Relaxed crystal structures

CuTiTaO5 (Pnma), relaxed in r2SCAN:
{"group": "Pnma", "cell": {"a": 6.457, "b": 3.791, "c": 18.719}, "sites": [["Cu", "4c", 0.9331, 0.25, 0.2506], ["Ti", "4c", 0.1784, 0.25, 0.0376], ["Ta", "4c", 0.7227, 0.25, 0.1023], ["O", "4c", 0.4395, 0.25, 0.0707], ["O", "4c", 0.8519, 0.25, 0.9929], ["O", "4c", 0.0312, 0.25, 0.118], ["O", "4c", 0.2599, 0.25, 0.9233], ["O", "4c", 0.6817, 0.25, 0.202]]}

AgTiNbO5 (P21/m), relaxed in r2SCAN:
{"group": "P2_1/m", "cell": {"a": 6.406, "b": 3.784, "c": 9.137, "beta": 92.03}, "sites": [["Ag", "2e", 0.2576, 0.25, 0.4453], ["Ti", "2e", 0.1819, 0.25, 0.0702], ["Nb", "2e", 0.7324, 0.25, 0.2195], ["O", "2e", 0.4449, 0.25, 0.1393], ["O", "2e", 0.8563, 0.25, 0.9845], ["O", "2e", 0.0466, 0.25, 0.2455], ["O", "2e", 0.252, 0.25, 0.8392], ["O", "2e", 0.6732, 0.25, 0.4117]]}

RbAuTi2Nb2O10 (P21/m), relaxed in r2SCAN:
{"group": "P2_1/m", "cell": {"a": 6.522, "b": 3.795, "c": 20.179, "beta": 91.89}, "sites": [["Rb", "2e", 0.4576, 0.75, 0.2642], ["Au", "2e", 0.9206, 0.25, 0.2517], ["Ti", "2e", 0.1759, 0.25, 0.0358], ["Ti", "2e", 0.6652, 0.25, 0.4637], ["Nb", "2e", 0.7254, 0.25, 0.0938], ["Nb", "2e", 0.2028, 0.25, 0.4068], ["O", "2e", 0.441, 0.25, 0.0672], ["O", "2e", 0.8543, 0.25, 0.992], ["O", "2e", 0.0358, 0.25, 0.1092], ["O", "2e", 0.2569, 0.25, 0.9307], ["O", "2e", 0.6885, 0.25, 0.185], ["O", "2e", 0.9265, 0.25, 0.4357], ["O", "2e", 0.359, 0.25, 0.5088], ["O", "2e", 0.5124, 0.25, 0.3888], ["O", "2e", 0.7677, 0.25, 0.5694], ["O", "2e", 0.1539, 0.25, 0.3169]]}

Sr6PtTi5O18 (C2/m), relaxed in r2SCAN:
{"group": "I2/m", "cell": {"a": 5.523, "b": 7.842, "c": 16.582, "beta": 90.01}, "sites": [["Sr", "4h", 0.5, 0.2497, 0], ["Sr", "8j", -0.001, 0.2499, 0.1673], ["Pt", "2a", 0, 0, 0], ["Ti", "2b", 0, 0.5, 0], ["Ti", "4i", 0.4995, 0, 0.1681], ["Ti", "4i", 0.0002, 0, 0.3341], ["O", "4g", 0, 0.254, 0], ["O", "8j", 0.0001, 0.2489, 0.332], ["O", "4i", 0.2274, 0, 0.0932], ["O", "4i", 0.722, 0, 0.0766], ["O", "4i", 0.2727, 0, 0.257], ["O", "4i", 0.7686, 0, 0.2431], ["O", "4i", 0.2295, 0, 0.4232], ["O", "4i", 0.7316, 0, 0.4101]]}

Sr6PtTi5O18 (P-3), relaxed in r2SCAN:
{"group": "P-3", "cell": {"a": 5.536, "c": 13.532}, "sites": [["Sr", "2c", 0, 0, 0.2503], ["Sr", "2d", "1/3", "2/3", 0.917], ["Sr", "2d", "1/3", "2/3", 0.4173], ["Pt", "1a", 0, 0, 0], ["Ti", "1b", 0, 0, 0.5], ["Ti", "2d", "1/3", "2/3", 0.1681], ["Ti", "2d", "1/3", "2/3", 0.6663], ["O", "6g", 0.5229, -0.0011, 0.251], ["O", "6g", 0.862, 0.6636, 0.9145], ["O", "6g", 0.1886, 0.3335, 0.5831]]}

Li2ZnPtTi2O8 (P212121), relaxed in r2SCAN:
{"group": "P2_12_12_1", "cell": {"a": 8.384, "b": 8.392, "c": 8.412}, "sites": [["Li", "4a", 0.6242, 0.6293, 0.6234], ["Li", "4a", 0.2519, 0.2563, 0.249], ["Zn", "4a", 0.9978, 1.0031, 0.9928], ["Pt", "4a", 0.1247, 0.3776, 0.874], ["Ti", "4a", 0.8934, 0.1202, 0.37], ["Ti", "4a", 0.3598, 0.8885, 0.1212], ["O", "4a", 0.3892, 0.3823, 0.3919], ["O", "4a", 0.8624, 0.8595, 0.8666], ["O", "4a", 0.1106, 0.129, 0.3901], ["O", "4a", 0.1219, 0.3961, 0.1129], ["O", "4a", 0.3845, 0.1089, 0.122], ["O", "4a", 0.1285, 0.137, 0.8543], ["O", "4a", 0.1389, 0.8633, 0.1196], ["O", "4a", 0.8667, 0.128, 0.141]]}

Li2MgPtTi2O8 (P43212), relaxed in r2SCAN:
{"group": "P4_32_12", "cell": {"a": 8.434, "c": 8.418}, "sites": [["Li", "8b", 0.0018, 0.2467, 0.3746], ["Mg", "4a", 0.1241, 0.1241, 0], ["Pt", "4a", 0.6306, 0.6306, 0], ["Ti", "8b", 0.1259, 0.6265, 0.5077], ["O", "8b", 0.1096, 0.1444, 0.7559], ["O", "8b", 0.1102, 0.3735, 0.9803], ["O", "8b", 0.1125, 0.629, 0.2619], ["O", "8b", 0.1189, 0.8542, 0.4906]]}

Li2GaRhTi2O8 (P212121), relaxed in r2SCAN+U:
{"group": "P2_12_12_1", "cell": {"a": 8.277, "b": 8.314, "c": 8.354}, "sites": [["Li", "4a", 0.6239, 0.6325, 0.6213], ["Li", "4a", 0.2468, 0.2502, 0.253], ["Ga", "4a", 1.003, -0.0016, 0.998], ["Rh", "4a", 0.1243, 0.3779, 0.875], ["Ti", "4a", 0.8846, 0.1095, 0.3709], ["Ti", "4a", 0.3734, 0.8956, 0.1238], ["O", "4a", 0.3865, 0.3788, 0.3901], ["O", "4a", 0.8684, 0.8655, 0.8736], ["O", "4a", 0.1068, 0.1221, 0.3928], ["O", "4a", 0.124, 0.3895, 0.1165], ["O", "4a", 0.3798, 0.1143, 0.122], ["O", "4a", 0.1232, 0.1291, 0.8619], ["O", "4a", 0.139, 0.8669, 0.1204], ["O", "4a", 0.8758, 0.1221, 0.1354]]}

Li2GaTi2IrO8 (P212121), relaxed in r2SCAN+U:
{"group": "P2_12_12_1", "cell": {"a": 8.254, "b": 8.295, "c": 8.386}, "sites": [["Li", "4a", 0.6241, 0.6297, 0.6259], ["Li", "4a", 0.2407, 0.2452, 0.2538], ["Ga", "4a", 0.0088, 0.9988, 1.0022], ["Ir", "4a", 0.1228, 0.3823, 0.8743], ["Ti", "4a", 0.8762, 0.1092, 0.3714], ["Ti", "4a", 0.3831, 0.8979, 0.1233], ["O", "4a", 0.3785, 0.3714, 0.3896], ["O", "4a", 0.8746, 0.8671, 0.8751], ["O", "4a", 0.101, 0.1202, 0.3948], ["O", "4a", 0.1255, 0.3873, 0.1171], ["O", "4a", 0.3762, 0.1183, 0.1197], ["O", "4a", 0.1212, 0.1322, 0.8617], ["O", "4a", 0.1444, 0.8674, 0.1229], ["O", "4a", 0.8761, 0.1215, 0.1359]]}

Li4Ga2RhTi4IrO16 (P21), relaxed in r2SCAN:
{"group": "P2_1", "cell": {"a": 8.289, "b": 8.348, "c": 8.275, "beta": 89.64}, "sites": [["Li", "2a", 0.6309, 0.624, 0.3769], ["Li", "2a", 0.2433, 0.2511, 0.9939], ["Li", "2a", 0.8675, 0.3734, 0.8723], ["Li", "2a", 0.2506, 0.7433, 0.4928], ["Ga", "2a", 0.9998, -0.0031, 0.7541], ["Ga", "2a", 0.5009, -0.0048, 0.2573], ["Ir", "2a", 0.3843, 0.8741, 0.8711], ["Rh", "2a", 0.1207, 0.1243, 0.3745], ["Ti", "2a", 0.1096, 0.3704, 0.6307], ["Ti", "2a", 0.8955, 0.1197, 0.1241], ["Ti", "2a", 0.3956, 0.623, 0.1294], ["Ti", "2a", 0.602, 0.873, 0.631], ["O", "2a", 0.3693, 0.3862, 0.1302], ["O", "2a", 0.8668, 0.8728, 0.6201], ["O", "2a", 0.122, 0.3916, 0.8545], ["O", "2a", 0.3832, 0.1183, 0.8731], ["O", "2a", 0.1135, 0.1201, 0.13], ["O", "2a", 0.1346, 0.8602, 0.8715], ["O", "2a", 0.8684, 0.1194, 0.8913], ["O", "2a", 0.1217, 0.1351, 0.6254], ["O", "2a", 0.123, 0.6089, 0.6349], ["O", "2a", 0.631, 0.1244, 0.1223], ["O", "2a", 0.3801, 0.6042, 0.3516], ["O", "2a", 0.1107, 0.8824, 0.3741], ["O", "2a", 0.3814, 0.8784, 0.6249], ["O", "2a", 0.3702, 0.1365, 0.3716], ["O", "2a", 0.6328, 0.8768, 0.3936], ["O", "2a", 0.3791, 0.8615, 0.1237]]}

Li2GaRhTi2O8 (P212121), relaxed in r2SCAN:
{"group": "P2_12_12_1", "cell": {"a": 8.27, "b": 8.307, "c": 8.342}, "sites": [["Li", "4a", 0.6242, 0.6321, 0.6228], ["Li", "4a", 0.2465, 0.2497, 0.2533], ["Ga", "4a", 0.0034, 0.9989, 0.9984], ["Rh", "4a", 0.1242, 0.3788, 0.8745], ["Ti", "4a", 0.884, 0.1085, 0.3717], ["Ti", "4a", 0.3736, 0.896, 0.1236], ["O", "4a", 0.386, 0.3778, 0.3898], ["O", "4a", 0.8688, 0.8661, 0.8739], ["O", "4a", 0.1061, 0.122, 0.3926], ["O", "4a", 0.124, 0.389, 0.1167], ["O", "4a", 0.3793, 0.1142, 0.1218], ["O", "4a", 0.1228, 0.1299, 0.8615], ["O", "4a", 0.1398, 0.8673, 0.1203], ["O", "4a", 0.8756, 0.1222, 0.1361]]}

Li2GaRhTi2O8 (P43212), relaxed in r2SCAN:
{"group": "P4_32_12", "cell": {"a": 8.323, "c": 8.378}, "sites": [["Li", "8b", -0.0059, 0.2474, 0.3682], ["Ga", "4a", 0.1252, 0.1252, 0], ["Rh", "4a", 0.6309, 0.6309, 0], ["Ti", "8b", 0.1296, 0.6266, 0.4933], ["O", "8b", 0.1148, 0.1371, 0.7642], ["O", "8b", 0.1093, 0.3647, 0.9814], ["O", "8b", 0.1154, 0.6217, 0.2619], ["O", "8b", 0.1126, 0.8592, 0.4938]]}

Li2GaRhTi2O8 (Cmc21), relaxed in r2SCAN:
{"group": "Cmc2_1", "cell": {"a": 5.945, "b": 9.874, "c": 9.578}, "sites": [["Li", "4a", 0, 0.1695, 0.25], ["Li", "4a", 0, -0.0114, 0.5195], ["Ga", "4a", 0, 0.3242, 0.935], ["Rh", "4a", 0, 0.3386, 0.509], ["Ti", "8b", 0.2432, 0.9208, 0.2335], ["O", "4a", 0, 0.9936, 0.3345], ["O", "4a", 0, 0.332, 0.1303], ["O", "4a", 0, 0.4935, 0.366], ["O", "8b", 0.7395, 0.7605, 0.3747], ["O", "4a", 0, 0.1663, 0.6295], ["O", "8b", 0.2609, 0.9309, 0.6231]]}
